Relaxed crystal structures

Ca4MnO5 (C2/m), relaxed in r2SCAN+U:
{"group": "C2/m", "cell": {"a": 5.787, "b": 16.717, "c": 5.783, "beta": 109.55}, "sites": [["Mn", "4g", 0, 0.0985, 0], ["Ca", "4g", 0, 0.2996, 0], ["Ca", "2b", 0, 0.5, 0], ["Ca", "2c", 0, 0, 0.5], ["Ca", "4h", 0, 0.1986, 0.5], ["Ca", "4h", 0, 0.4003, 0.5], ["O", "4i", 0.2407, 0, 0.2408], ["O", "8j", 0.2463, 0.1972, 0.2476], ["O", "8j", 0.2537, 0.3998, 0.2465]]}

Ca2MnO3 (C2/m), relaxed in r2SCAN+U:
{"group": "C2/m", "cell": {"a": 5.739, "b": 9.943, "c": 5.705, "beta": 109.56}, "sites": [["Mn", "4g", 0, 0.1665, 0], ["Ca", "2b", 0, 0.5, 0], ["Ca", "2c", 0, 0, 0.5], ["Ca", "4h", 0, 0.3318, 0.5], ["O", "4i", 0.2403, 0, 0.2433], ["O", "8j", 0.2512, 0.3296, 0.2416]]}

Ca3MnO4 (P2/c), relaxed in r2SCAN+U:
{"group": "P2/c", "cell": {"a": 5.749, "b": 6.664, "c": 5.77, "beta": 109.42}, "sites": [["Mn", "2e", 0, 0.1229, 0.25], ["Ca", "2e", 0, 0.6286, 0.25], ["Ca", "2f", 0.5, 0.3715, 0.25], ["Ca", "2f", 0.5, 0.8775, 0.25], ["O", "4g", 0.2399, 0.1191, 0.0023], ["O", "4g", 0.2489, 0.371, 0.4957]]}
